Relaxed structures from a DFT study of P on Te's site in free-standing monolayer 2H-MoTe2

They can include metastable forms and reference structures, such as a clean host or a free molecule. Learned potentials proposed many of the starting structures, and made any amorphous part.

A slab (Mo36PTe71, charge +2, net moment 1 μB), relaxed in r2SCAN+rVV10:
108
Lattice="21.2375 0 0 -10.6187 18.3922 0 0 0 20" pbc="T T F"
Te 0.002 2.046 8.2
Te 3.593 2.039 8.15
Te 7.102 2.045 8.222
Te 14.136 2.044 8.226
Te 17.643 2.042 8.157
Te 8.855 5.11 8.242
Te 12.383 5.114 8.246
Te -1.794 5.156 8.152
Te 1.792 5.159 8.15
Te -3.553 8.195 8.229
Te 3.552 8.194 8.222
Te 7.083 8.179 8.242
Te 14.153 8.178 8.242
Te -1.77 11.245 8.237
Te 1.769 11.247 8.239
Te 8.85 11.232 8.245
Te 12.388 11.234 8.242
Te -7.069 14.284 8.228
Te -3.536 14.303 8.237
Te 0.002 14.307 8.25
Te 3.537 14.302 8.239
Te 7.067 14.286 8.226
Te -8.822 17.326 8.151
Te 8.82 17.325 8.157
Te -1.764 17.367 8.239
Te 1.765 17.371 8.24
Te 5.306 17.369 8.245
Te 10.62 2.047 8.252
Te 5.316 5.113 8.257
Te 15.923 5.116 8.253
Te 0.002 8.181 8.251
Te 10.621 8.176 8.255
Te -5.308 11.241 8.253
Te 5.312 11.24 8.252
Te 10.621 14.298 8.251
Te -5.304 17.37 8.25
Mo 1.891 3.136 9.945
Mo 19.356 3.134 9.949
Mo 10.621 18.263 9.949
Mo 3.482 0.03 9.993
Mo 7.096 0.022 10.032
Mo 14.15 0.014 10.033
Mo 17.749 0.03 9.994
Mo 5.309 3.022 10.017
Mo 15.923 3.034 10.018
Mo 8.84 3.067 10.044
Mo 12.396 3.071 10.044
Mo -3.503 6.149 10.018
Mo -0.003 6.067 9.994
Mo 7.097 6.141 10.041
Mo 10.614 6.129 10.049
Mo 14.148 6.139 10.042
Mo 3.501 6.153 10.017
Mo -1.79 9.201 10.033
Mo 1.797 9.201 10.032
Mo 5.307 9.188 10.043
Mo 8.844 9.193 10.048
Mo 12.396 9.2 10.049
Mo 15.922 9.192 10.045
Mo 10.62 12.25 10.041
Mo -3.529 12.268 10.043
Mo -0.004 12.257 10.042
Mo 3.535 12.262 10.043
Mo 7.088 12.265 10.043
Mo 14.15 12.259 10.044
Mo -8.816 15.35 10.018
Mo -5.316 15.308 10.033
Mo -1.777 15.326 10.042
Mo 1.778 15.332 10.042
Mo 5.316 15.313 10.032
Mo 8.818 15.339 10.017
Mo -0.002 18.39 10.043
P 0.005 2.048 10.826
Te 3.517 2.042 11.814
Te 7.074 2.045 11.844
Te 10.62 2.046 11.837
Te 14.163 2.043 11.841
Te 17.717 2.045 11.811
Te -1.758 5.09 11.818
Te 1.757 5.091 11.815
Te 5.295 5.101 11.795
Te 8.847 5.107 11.849
Te 12.389 5.111 11.846
Te 15.943 5.104 11.803
Te 0.002 8.143 11.79
Te -3.54 8.173 11.839
Te 3.538 8.17 11.843
Te 7.076 8.174 11.848
Te 10.621 8.176 11.844
Te 14.159 8.173 11.85
Te -5.307 11.242 11.836
Te -1.768 11.235 11.843
Te 1.768 11.236 11.84
Te 5.311 11.24 11.836
Te 8.851 11.24 11.846
Te 12.387 11.242 11.849
Te -7.082 14.307 11.839
Te -3.545 14.31 11.843
Te 0.002 14.307 11.835
Te 3.546 14.308 11.84
Te 7.081 14.309 11.84
Te 10.621 14.322 11.803
Te -8.861 17.391 11.817
Te -5.337 17.389 11.79
Te -1.775 17.371 11.84
Te 1.775 17.375 11.84
Te 5.338 17.388 11.796
Te 8.859 17.387 11.811

A slab (Mo36PTe71, charge +1), relaxed in r2SCAN+rVV10:
108
Lattice="21.2375 0 0 -10.6187 18.3922 0 0 0 20" pbc="T T F"
Te 0 2.044 8.2
Te 3.592 2.041 8.158
Te 7.102 2.045 8.223
Te 14.136 2.045 8.223
Te 17.647 2.041 8.158
Te 8.854 5.113 8.237
Te 12.384 5.113 8.237
Te -1.792 5.156 8.158
Te 1.794 5.156 8.158
Te -3.551 8.194 8.223
Te 0.001 8.18 8.248
Te 3.552 8.194 8.223
Te 7.085 8.178 8.237
Te 14.153 8.178 8.237
Te -1.77 11.245 8.233
Te 1.771 11.245 8.233
Te 8.85 11.235 8.238
Te 12.388 11.235 8.237
Te -7.068 14.286 8.223
Te -3.536 14.303 8.234
Te 3.537 14.303 8.234
Te 7.069 14.286 8.224
Te -8.82 17.327 8.158
Te 8.821 17.328 8.159
Te -5.304 17.369 8.249
Te -1.765 17.37 8.234
Te 1.766 17.37 8.234
Te 5.305 17.368 8.249
Te 10.619 2.046 8.253
Te 5.316 5.113 8.253
Te 15.922 5.113 8.253
Te 10.619 8.175 8.255
Te -5.311 11.24 8.253
Te 5.312 11.24 8.253
Te 0 14.306 8.251
Te 10.619 14.298 8.254
Mo 3.489 0.03 9.994
Mo 7.095 0.018 10.029
Mo 14.144 0.017 10.029
Mo 17.75 0.03 9.995
Mo 5.312 3.028 10.016
Mo 15.926 3.028 10.016
Mo 1.88 3.129 9.952
Mo 8.84 3.075 10.038
Mo 12.399 3.075 10.038
Mo 19.359 3.129 9.952
Mo 0 6.072 9.994
Mo 7.095 6.14 10.036
Mo 10.619 6.122 10.042
Mo 14.144 6.14 10.036
Mo -3.508 6.152 10.015
Mo 3.509 6.152 10.016
Mo -1.791 9.201 10.028
Mo 1.792 9.201 10.028
Mo 5.313 9.184 10.038
Mo 8.841 9.202 10.042
Mo 12.398 9.202 10.042
Mo 15.926 9.184 10.038
Mo 0 12.249 10.036
Mo 10.619 12.245 10.036
Mo -3.53 12.267 10.037
Mo 3.531 12.267 10.038
Mo 7.092 12.266 10.039
Mo 14.146 12.266 10.038
Mo -8.814 15.344 10.017
Mo -5.316 15.306 10.029
Mo -1.781 15.334 10.036
Mo 1.781 15.334 10.036
Mo 5.317 15.306 10.029
Mo 8.815 15.344 10.017
Mo 10.619 18.266 9.952
Mo 0 18.383 10.038
P 0 2.044 10.836
Te 3.522 2.043 11.812
Te 7.079 2.045 11.836
Te 10.619 2.045 11.824
Te 14.16 2.045 11.836
Te 17.716 2.043 11.812
Te -1.76 5.095 11.811
Te 1.761 5.095 11.811
Te 5.3 5.104 11.795
Te 8.848 5.111 11.842
Te 12.39 5.111 11.841
Te 15.939 5.104 11.795
Te 0 8.147 11.787
Te -3.539 8.174 11.835
Te 3.54 8.174 11.836
Te 7.08 8.173 11.842
Te 10.619 8.175 11.829
Te 14.159 8.174 11.841
Te -5.309 11.24 11.824
Te -1.768 11.235 11.835
Te 1.769 11.235 11.835
Te 5.31 11.24 11.824
Te 8.851 11.241 11.842
Te 12.388 11.241 11.842
Te -7.079 14.306 11.836
Te -3.543 14.309 11.835
Te 0 14.306 11.821
Te 3.543 14.309 11.836
Te 7.08 14.306 11.836
Te 10.619 14.318 11.796
Te -8.856 17.387 11.812
Te -5.333 17.385 11.787
Te -1.774 17.373 11.835
Te 1.775 17.373 11.835
Te 5.334 17.385 11.788
Te 8.857 17.387 11.812

A slab (Mo36PTe71, net moment 1 μB), relaxed in r2SCAN+rVV10:
108
Lattice="21.2375 0 0 -10.6187 18.3922 0 0 0 20" pbc="T T F"
Te 0.001 2.044 8.126
Te 3.557 2.036 8.231
Te 17.682 2.036 8.231
Te -1.771 5.127 8.232
Te 1.772 5.127 8.231
Te -8.833 17.36 8.232
Te 8.834 17.361 8.232
Te 7.086 2.043 8.273
Te 10.619 2.045 8.282
Te 14.153 2.043 8.273
Te 5.311 5.11 8.268
Te 8.85 5.11 8.282
Te 12.388 5.11 8.283
Te 15.928 5.109 8.269
Te -3.541 8.18 8.273
Te 0.001 8.188 8.26
Te 3.542 8.18 8.273
Te 7.081 8.175 8.283
Te 10.619 8.175 8.285
Te 14.158 8.175 8.283
Te -5.309 11.24 8.282
Te -1.77 11.244 8.278
Te 1.771 11.244 8.278
Te 5.311 11.24 8.282
Te 8.85 11.24 8.283
Te 12.389 11.24 8.283
Te -7.074 14.301 8.273
Te -3.536 14.303 8.278
Te 0.001 14.305 8.279
Te 3.537 14.303 8.278
Te 7.076 14.301 8.273
Te 10.62 14.305 8.269
Te -5.296 17.364 8.26
Te -1.765 17.369 8.278
Te 1.767 17.369 8.278
Te 5.297 17.364 8.26
Mo 0.001 0.036 9.995
Mo 3.541 0.001 10.036
Mo 17.698 0.001 10.036
Mo -1.739 3.048 9.994
Mo 1.74 3.048 9.994
Mo 0 6.13 10.036
Mo 7.078 -0.001 10.066
Mo 10.619 0.002 10.075
Mo 14.161 -0.001 10.066
Mo 5.3 3.061 10.054
Mo 8.847 3.066 10.075
Mo 12.391 3.065 10.075
Mo 15.938 3.061 10.054
Mo -3.53 6.125 10.054
Mo 3.532 6.126 10.054
Mo 7.075 6.128 10.073
Mo 10.619 6.131 10.079
Mo 14.164 6.128 10.073
Mo -5.307 9.195 10.075
Mo -1.767 9.194 10.066
Mo 1.768 9.194 10.066
Mo 5.308 9.195 10.075
Mo 8.85 9.197 10.079
Mo 12.389 9.196 10.079
Mo -7.079 12.265 10.075
Mo -3.54 12.261 10.075
Mo 0.001 12.262 10.074
Mo 3.541 12.261 10.075
Mo 7.08 12.264 10.075
Mo 10.619 12.268 10.073
Mo -8.848 15.338 10.054
Mo -5.309 15.33 10.066
Mo -1.768 15.327 10.074
Mo 1.77 15.327 10.074
Mo 5.311 15.33 10.066
Mo 8.85 15.338 10.054
P 0.001 2.045 11.267
Te 3.492 2.042 11.824
Te 17.746 2.042 11.824
Te -1.744 5.068 11.824
Te 1.745 5.069 11.823
Te -8.869 17.413 11.824
Te 8.871 17.413 11.824
Te 7.064 2.044 11.859
Te 10.619 2.045 11.869
Te 14.174 2.044 11.86
Te 5.293 5.1 11.855
Te 8.844 5.108 11.87
Te 12.394 5.108 11.87
Te 15.945 5.099 11.856
Te -3.531 8.161 11.86
Te 0.001 8.158 11.853
Te 3.532 8.161 11.86
Te 7.076 8.171 11.87
Te 10.619 8.175 11.874
Te 14.163 8.171 11.87
Te -5.309 11.24 11.87
Te -1.769 11.234 11.866
Te 1.77 11.235 11.866
Te 5.311 11.24 11.869
Te 8.851 11.246 11.87
Te 12.388 11.246 11.87
Te -7.085 14.319 11.86
Te -3.543 14.308 11.866
Te 0.001 14.305 11.869
Te 3.544 14.308 11.866
Te 7.087 14.319 11.86
Te 10.62 14.326 11.856
Te -5.323 17.38 11.852
Te -1.774 17.373 11.866
Te 1.775 17.373 11.866
Te 5.324 17.379 11.853

A slab (Mo36PTe71, net moment 1 μB), relaxed in r2SCAN+rVV10:
108
Lattice="21.2375 0 0 -10.6187 18.3922 0 0 0 20" pbc="T T F"
Te 0.001 2.046 8.125
Te 3.556 2.036 8.232
Te 17.683 2.038 8.233
Te -1.769 5.128 8.233
Te 1.773 5.128 8.233
Te -8.835 17.362 8.233
Te 8.835 17.363 8.233
Te 7.085 2.042 8.275
Te 10.62 2.044 8.284
Te 14.154 2.043 8.275
Te 5.311 5.109 8.271
Te 8.851 5.109 8.284
Te 12.389 5.109 8.284
Te 15.929 5.11 8.271
Te -3.54 8.181 8.275
Te 0.002 8.189 8.263
Te 3.543 8.181 8.275
Te 7.081 8.175 8.284
Te 10.619 8.174 8.288
Te 14.158 8.175 8.284
Te -5.31 11.24 8.284
Te -1.77 11.244 8.28
Te 1.771 11.244 8.28
Te 5.31 11.24 8.284
Te 8.849 11.239 8.284
Te 12.388 11.239 8.284
Te -7.077 14.301 8.275
Te -3.538 14.303 8.28
Te 0 14.306 8.282
Te 3.537 14.304 8.28
Te 7.075 14.302 8.275
Te 10.618 14.305 8.271
Te -5.299 17.363 8.262
Te -1.767 17.369 8.28
Te 1.767 17.37 8.28
Te 5.298 17.365 8.262
Mo 0 0.041 9.996
Mo 3.538 0.001 10.038
Mo 17.7 0.003 10.038
Mo -1.736 3.049 9.995
Mo 1.739 3.048 9.995
Mo 0.002 6.13 10.038
Mo 7.076 -0.001 10.068
Mo 10.619 0 10.077
Mo 14.161 0 10.068
Mo 5.3 3.06 10.056
Mo 8.846 3.064 10.077
Mo 12.393 3.065 10.077
Mo 15.939 3.061 10.056
Mo -3.528 6.126 10.056
Mo 3.532 6.126 10.056
Mo 7.076 6.128 10.075
Mo 10.62 6.129 10.081
Mo 14.164 6.128 10.075
Mo -5.307 9.194 10.077
Mo -1.767 9.195 10.069
Mo 1.77 9.196 10.068
Mo 5.309 9.194 10.077
Mo 8.849 9.197 10.081
Mo 12.39 9.196 10.081
Mo -7.081 12.264 10.077
Mo -3.54 12.262 10.077
Mo 0 12.262 10.076
Mo 3.54 12.263 10.077
Mo 7.08 12.266 10.077
Mo 10.618 12.267 10.075
Mo -8.85 15.339 10.056
Mo -5.312 15.329 10.068
Mo -1.771 15.327 10.076
Mo 1.77 15.328 10.076
Mo 5.31 15.331 10.068
Mo 8.849 15.34 10.056
P 0.001 2.046 11.272
Te 3.491 2.042 11.826
Te 17.748 2.044 11.826
Te -1.742 5.07 11.826
Te 1.746 5.069 11.826
Te -8.873 17.415 11.825
Te 8.872 17.416 11.825
Te 7.063 2.043 11.862
Te 10.619 2.044 11.871
Te 14.176 2.044 11.862
Te 5.294 5.099 11.857
Te 8.845 5.107 11.872
Te 12.395 5.107 11.872
Te 15.946 5.101 11.857
Te -3.53 8.162 11.862
Te 0.002 8.158 11.854
Te 3.533 8.161 11.862
Te 7.076 8.171 11.872
Te 10.619 8.174 11.875
Te 14.163 8.171 11.872
Te -5.31 11.24 11.871
Te -1.769 11.235 11.869
Te 1.77 11.236 11.869
Te 5.31 11.24 11.871
Te 8.85 11.245 11.872
Te 12.387 11.245 11.872
Te -7.088 14.319 11.862
Te -3.545 14.309 11.868
Te 0 14.306 11.871
Te 3.544 14.309 11.868
Te 7.087 14.32 11.862
Te 10.618 14.325 11.857
Te -5.326 17.379 11.854
Te -1.775 17.373 11.868
Te 1.775 17.373 11.869
Te 5.325 17.381 11.854

A slab (Mo36PTe71, charge +1), relaxed in HSE06:
108
Lattice="21.0747 0 0 -10.5374 18.2512 0 0 0 20" pbc="T T F"
Te 0 2.028 8.226
Te 3.568 2.027 8.158
Te 7.05 2.028 8.23
Te 14.024 2.028 8.23
Te 17.506 2.027 8.157
Te -1.783 5.119 8.158
Te 1.783 5.119 8.158
Te 8.786 5.073 8.247
Te 12.288 5.073 8.247
Te -3.525 8.134 8.231
Te 3.525 8.134 8.231
Te 7.031 8.114 8.247
Te 14.044 8.115 8.247
Te 8.782 11.147 8.247
Te 12.293 11.147 8.247
Te -1.757 11.159 8.243
Te 1.757 11.159 8.243
Te -7.012 14.174 8.23
Te -3.508 14.192 8.243
Te 3.508 14.192 8.243
Te 7.012 14.174 8.23
Te -8.752 17.19 8.157
Te -1.751 17.235 8.243
Te 1.751 17.235 8.243
Te 8.752 17.19 8.157
Te 10.537 2.029 8.271
Te 5.275 5.073 8.273
Te 15.8 5.074 8.273
Te 0 8.114 8.269
Te 10.537 8.112 8.274
Te -5.27 11.153 8.271
Te 5.27 11.153 8.271
Te 0 14.195 8.269
Te 10.537 14.188 8.273
Te -5.267 17.236 8.268
Te 5.267 17.236 8.268
Mo 1.884 3.116 9.949
Mo 19.19 3.116 9.949
Mo 10.537 18.104 9.949
Mo 3.444 0.04 9.993
Mo 7.047 0.021 10.033
Mo 14.028 0.021 10.032
Mo 17.631 0.04 9.993
Mo 5.271 2.991 10.018
Mo 15.803 2.991 10.018
Mo 8.765 3.053 10.043
Mo 12.309 3.053 10.043
Mo 0 6.004 9.994
Mo -3.47 6.111 10.018
Mo 3.47 6.111 10.019
Mo 7.046 6.096 10.041
Mo 10.537 6.068 10.048
Mo 14.028 6.096 10.041
Mo -1.785 9.134 10.033
Mo 1.785 9.134 10.033
Mo 5.271 9.106 10.044
Mo 8.767 9.134 10.048
Mo 12.307 9.134 10.048
Mo 15.804 9.106 10.044
Mo 0 12.148 10.042
Mo 10.537 12.143 10.04
Mo -3.497 12.176 10.043
Mo 3.497 12.176 10.043
Mo 7.043 12.175 10.043
Mo 14.032 12.175 10.043
Mo -8.736 15.233 10.018
Mo -5.276 15.18 10.033
Mo -1.773 15.219 10.042
Mo 1.773 15.219 10.042
Mo 5.276 15.18 10.032
Mo 8.736 15.233 10.018
Mo 0 18.234 10.043
P 0 2.028 10.808
Te 3.493 2.029 11.811
Te 7.023 2.027 11.836
Te 10.537 2.028 11.817
Te 14.051 2.027 11.836
Te 17.582 2.029 11.811
Te -1.748 5.052 11.811
Te 1.747 5.052 11.811
Te 5.256 5.062 11.782
Te 8.779 5.071 11.843
Te 12.295 5.071 11.843
Te 15.819 5.062 11.782
Te -3.512 8.111 11.837
Te 0 8.077 11.772
Te 3.511 8.111 11.837
Te 7.025 8.11 11.843
Te 10.537 8.112 11.823
Te 14.05 8.11 11.843
Te -1.755 11.148 11.836
Te 1.755 11.148 11.836
Te -5.269 11.153 11.817
Te 5.269 11.153 11.817
Te 8.783 11.155 11.842
Te 12.292 11.155 11.842
Te -7.026 14.197 11.836
Te -3.517 14.199 11.836
Te 0 14.195 11.815
Te 3.517 14.199 11.836
Te 7.026 14.197 11.836
Te 10.537 14.211 11.781
Te -1.761 17.239 11.836
Te 1.762 17.239 11.836
Te -8.792 17.254 11.811
Te -5.299 17.255 11.772
Te 5.299 17.255 11.771
Te 8.792 17.254 11.81

A slab (Mo36PTe71, charge -1), relaxed in r2SCAN+rVV10:
108
Lattice="21.2375 0 0 -10.6187 18.3922 0 0 0 20" pbc="T T F"
Te 0.001 2.044 8.099
Te 3.54 2.038 8.263
Te 7.079 2.041 8.301
Te 10.62 2.042 8.31
Te 14.16 2.04 8.302
Te 17.699 2.038 8.262
Te -1.764 5.111 8.263
Te 1.765 5.111 8.261
Te 5.309 5.109 8.287
Te 8.849 5.107 8.313
Te 12.39 5.107 8.313
Te 15.931 5.108 8.288
Te -3.536 8.176 8.302
Te 0.001 8.185 8.28
Te 3.537 8.175 8.302
Te 7.077 8.176 8.313
Te 10.619 8.175 8.314
Te 14.162 8.175 8.313
Te -5.307 11.241 8.31
Te -1.769 11.243 8.308
Te 1.77 11.243 8.308
Te 5.309 11.241 8.31
Te 8.848 11.243 8.314
Te 12.391 11.243 8.314
Te -7.076 14.308 8.302
Te -3.536 14.304 8.308
Te 0.001 14.305 8.307
Te 3.537 14.304 8.308
Te 7.077 14.308 8.302
Te 10.62 14.308 8.288
Te -8.843 17.373 8.261
Te -5.299 17.365 8.281
Te -1.766 17.369 8.308
Te 1.768 17.369 8.308
Te 5.3 17.365 8.281
Te 8.844 17.374 8.261
Mo 0.001 0.105 10.005
Mo -1.678 3.011 10.006
Mo 1.679 3.013 10.006
Mo 10.619 0.001 10.103
Mo 17.695 -0.001 10.057
Mo 5.296 3.069 10.076
Mo 8.847 3.06 10.102
Mo 12.392 3.06 10.102
Mo 15.944 3.069 10.077
Mo 0.001 6.135 10.057
Mo 3.535 6.115 10.076
Mo 7.069 6.125 10.098
Mo 10.619 6.131 10.106
Mo 14.17 6.125 10.098
Mo 17.703 6.116 10.076
Mo -5.302 9.197 10.102
Mo -1.76 9.192 10.092
Mo 1.762 9.192 10.092
Mo 5.303 9.197 10.102
Mo 8.849 9.197 10.107
Mo 12.39 9.197 10.107
Mo -7.075 12.268 10.102
Mo -3.539 12.262 10.103
Mo 0.001 12.265 10.103
Mo 3.541 12.262 10.103
Mo 7.077 12.268 10.102
Mo 10.619 12.275 10.099
Mo -5.307 15.337 10.093
Mo -1.767 15.326 10.103
Mo 1.768 15.326 10.103
Mo 5.309 15.337 10.093
Mo 8.86 15.339 10.076
Mo 12.379 15.339 10.076
Mo -7.075 18.39 10.056
Mo -3.546 18.387 10.092
Mo 3.548 18.387 10.093
P 0.001 2.043 11.482
Te 3.459 2.051 11.835
Te 17.781 2.051 11.836
Te -1.734 5.034 11.835
Te 1.735 5.034 11.836
Te -8.897 17.44 11.835
Te 8.897 17.439 11.835
Te 7.051 2.043 11.881
Te 10.619 2.043 11.897
Te 14.187 2.044 11.882
Te 5.286 5.096 11.882
Te 8.841 5.105 11.894
Te 12.398 5.105 11.894
Te 15.953 5.095 11.882
Te 0.001 8.146 11.88
Te 3.525 8.149 11.881
Te -3.524 8.15 11.881
Te 7.071 8.169 11.894
Te 10.619 8.175 11.901
Te 14.167 8.169 11.894
Te -5.308 11.241 11.897
Te -1.768 11.231 11.891
Te 1.769 11.232 11.892
Te 5.309 11.24 11.897
Te 8.85 11.25 11.894
Te 12.389 11.25 11.894
Te -7.092 14.331 11.882
Te -3.545 14.311 11.892
Te 0.001 14.305 11.898
Te 3.547 14.311 11.892
Te 7.094 14.331 11.881
Te 10.619 14.335 11.882
Te -5.333 17.385 11.88
Te -1.777 17.374 11.892
Te 1.778 17.374 11.892
Te 5.334 17.385 11.881

A slab (Mo36PTe71, charge -2, net moment 1 μB), relaxed in r2SCAN+rVV10:
108
Lattice="21.2375 0 0 -10.6187 18.3922 0 0 0 20" pbc="T T F"
Te 0.003 2.05 8.1
Te 3.54 2.042 8.264
Te 7.079 2.043 8.306
Te 10.621 2.046 8.318
Te 14.163 2.044 8.304
Te 17.702 2.044 8.262
Te -1.762 5.116 8.264
Te 1.767 5.115 8.265
Te 5.308 5.11 8.295
Te 8.85 5.109 8.318
Te 12.391 5.109 8.317
Te 15.934 5.112 8.293
Te -3.534 8.181 8.303
Te 0.003 8.19 8.287
Te 3.538 8.179 8.305
Te 7.078 8.176 8.32
Te 10.62 8.175 8.32
Te 14.163 8.177 8.318
Te -5.306 11.243 8.316
Te -1.767 11.248 8.314
Te 1.772 11.247 8.314
Te 5.31 11.242 8.316
Te 8.849 11.244 8.319
Te 12.392 11.243 8.318
Te -7.075 14.309 8.305
Te -3.535 14.308 8.314
Te 0.002 14.309 8.315
Te 3.539 14.308 8.315
Te 7.079 14.31 8.305
Te 10.621 14.31 8.292
Te -8.843 17.377 8.264
Te -5.298 17.368 8.286
Te -1.765 17.372 8.314
Te 1.77 17.373 8.313
Te 5.303 17.369 8.286
Te 8.848 17.378 8.264
Mo 0.003 0.113 10.004
Mo -1.673 3.017 10.005
Mo 1.677 3.015 10.006
Mo 3.542 0.003 10.057
Mo 7.073 0 10.095
Mo 10.622 0.002 10.106
Mo 14.169 0 10.094
Mo 17.7 0.007 10.056
Mo 5.294 3.067 10.078
Mo 8.842 3.063 10.105
Mo 12.4 3.064 10.104
Mo 15.948 3.069 10.076
Mo -3.528 6.124 10.077
Mo 0.002 6.136 10.057
Mo 3.533 6.123 10.079
Mo 7.07 6.125 10.102
Mo 10.621 6.131 10.11
Mo 14.17 6.126 10.1
Mo -5.298 9.197 10.104
Mo -1.763 9.195 10.095
Mo 1.767 9.195 10.095
Mo 5.302 9.197 10.105
Mo 8.851 9.198 10.11
Mo 12.39 9.199 10.109
Mo -7.075 12.271 10.104
Mo -3.538 12.265 10.106
Mo 0.002 12.268 10.107
Mo 3.542 12.265 10.107
Mo 7.077 12.273 10.104
Mo 10.621 12.277 10.1
Mo -8.856 15.344 10.076
Mo -5.309 15.339 10.094
Mo -1.766 15.33 10.106
Mo 1.771 15.331 10.106
Mo 5.314 15.34 10.094
Mo 8.859 15.344 10.076
P 0.001 2.046 11.482
Te 3.457 2.053 11.835
Te 17.784 2.056 11.834
Te -1.733 5.038 11.833
Te 1.736 5.037 11.833
Te -8.896 17.442 11.832
Te 8.9 17.443 11.831
Te 7.05 2.046 11.883
Te 10.622 2.047 11.894
Te 14.193 2.047 11.881
Te 5.284 5.097 11.88
Te 8.842 5.107 11.895
Te 12.4 5.107 11.894
Te 15.957 5.098 11.878
Te 0.002 8.149 11.877
Te -3.523 8.154 11.883
Te 3.526 8.153 11.884
Te 7.072 8.17 11.894
Te 10.621 8.175 11.9
Te 14.169 8.171 11.892
Te -5.307 11.242 11.895
Te -1.767 11.235 11.892
Te 1.771 11.235 11.893
Te 5.311 11.243 11.897
Te 8.852 11.253 11.893
Te 12.389 11.252 11.893
Te -7.093 14.333 11.88
Te -3.546 14.315 11.892
Te 0.003 14.31 11.899
Te 3.55 14.316 11.891
Te 7.096 14.335 11.881
Te 10.621 14.338 11.879
Te -5.334 17.388 11.878
Te -1.776 17.378 11.893
Te 1.782 17.379 11.893
Te 5.339 17.39 11.877

A slab (Mo36PTe71, charge +1, net moment 2 μB), relaxed in HSE06:
108
Lattice="21.0747 0 0 -10.5374 18.2512 0 0 0 20" pbc="T T F"
Te 0 2.027 8.134
Te 3.527 2.021 8.232
Te 17.547 2.021 8.233
Te -1.758 5.09 8.231
Te 1.759 5.089 8.231
Te -8.763 17.227 8.232
Te 8.763 17.228 8.232
Te 7.031 2.028 8.276
Te 10.537 2.028 8.286
Te 14.043 2.028 8.276
Te 5.27 5.069 8.272
Te 8.781 5.071 8.285
Te 12.294 5.071 8.285
Te 15.805 5.069 8.272
Te -3.514 8.118 8.276
Te 0 8.124 8.264
Te 3.513 8.118 8.275
Te 7.028 8.113 8.285
Te 10.537 8.11 8.288
Te 14.047 8.113 8.285
Te -5.27 11.152 8.285
Te -1.758 11.158 8.281
Te 1.758 11.158 8.281
Te 5.269 11.152 8.285
Te 8.78 11.153 8.285
Te 12.295 11.153 8.285
Te -7.022 14.192 8.276
Te -3.508 14.193 8.281
Te 0 14.194 8.283
Te 3.508 14.193 8.281
Te 7.022 14.192 8.276
Te 10.538 14.193 8.27
Te -5.256 17.229 8.264
Te -1.754 17.237 8.281
Te 1.754 17.237 8.281
Te 5.256 17.229 8.263
Mo 0 0.029 9.988
Mo 3.513 0.004 10.034
Mo 17.561 0.003 10.034
Mo -1.725 3.027 9.989
Mo 1.725 3.027 9.99
Mo 0 6.078 10.033
Mo 7.021 0.002 10.064
Mo 14.055 0.002 10.064
Mo 5.257 3.032 10.051
Mo 8.779 3.044 10.073
Mo 12.295 3.043 10.073
Mo 15.817 3.033 10.051
Mo -3.504 6.079 10.051
Mo 3.504 6.079 10.051
Mo 7.019 6.083 10.07
Mo 10.537 6.081 10.076
Mo 14.056 6.084 10.07
Mo -1.753 9.126 10.064
Mo 1.753 9.126 10.063
Mo 5.268 9.12 10.072
Mo 8.783 9.127 10.076
Mo 12.291 9.127 10.076
Mo 15.807 9.12 10.072
Mo -7.024 12.171 10.072
Mo -3.515 12.169 10.073
Mo 0 12.164 10.072
Mo 3.515 12.169 10.073
Mo 7.024 12.171 10.072
Mo 10.538 12.171 10.069
Mo -8.785 15.223 10.051
Mo -5.269 15.208 10.064
Mo -1.754 15.211 10.072
Mo 1.754 15.211 10.072
Mo 5.269 15.209 10.063
Mo 8.785 15.223 10.051
Mo 0 18.248 10.073
P 0 2.022 11.265
Te 3.461 2.027 11.817
Te 17.613 2.027 11.816
Te -1.731 5.03 11.817
Te 1.732 5.031 11.817
Te 5.252 5.059 11.846
Te 15.823 5.059 11.846
Te 0 8.093 11.843
Te 10.537 14.213 11.847
Te -5.283 17.245 11.844
Te 5.283 17.244 11.844
Te -8.802 17.281 11.816
Te 8.802 17.281 11.815
Te 7.009 2.029 11.852
Te 10.537 2.028 11.861
Te 14.065 2.029 11.853
Te 8.775 5.069 11.863
Te 12.3 5.069 11.862
Te -3.503 8.098 11.852
Te 3.503 8.098 11.852
Te 7.023 8.109 11.862
Te 10.537 8.11 11.866
Te 14.052 8.109 11.863
Te -1.757 11.149 11.859
Te 1.757 11.149 11.859
Te -5.27 11.152 11.861
Te 5.269 11.152 11.861
Te 8.781 11.16 11.862
Te 12.293 11.16 11.862
Te -7.034 14.211 11.852
Te -3.515 14.199 11.859
Te 0 14.194 11.861
Te 3.515 14.199 11.859
Te 7.035 14.21 11.851
Te -1.762 17.24 11.859
Te 1.763 17.24 11.859
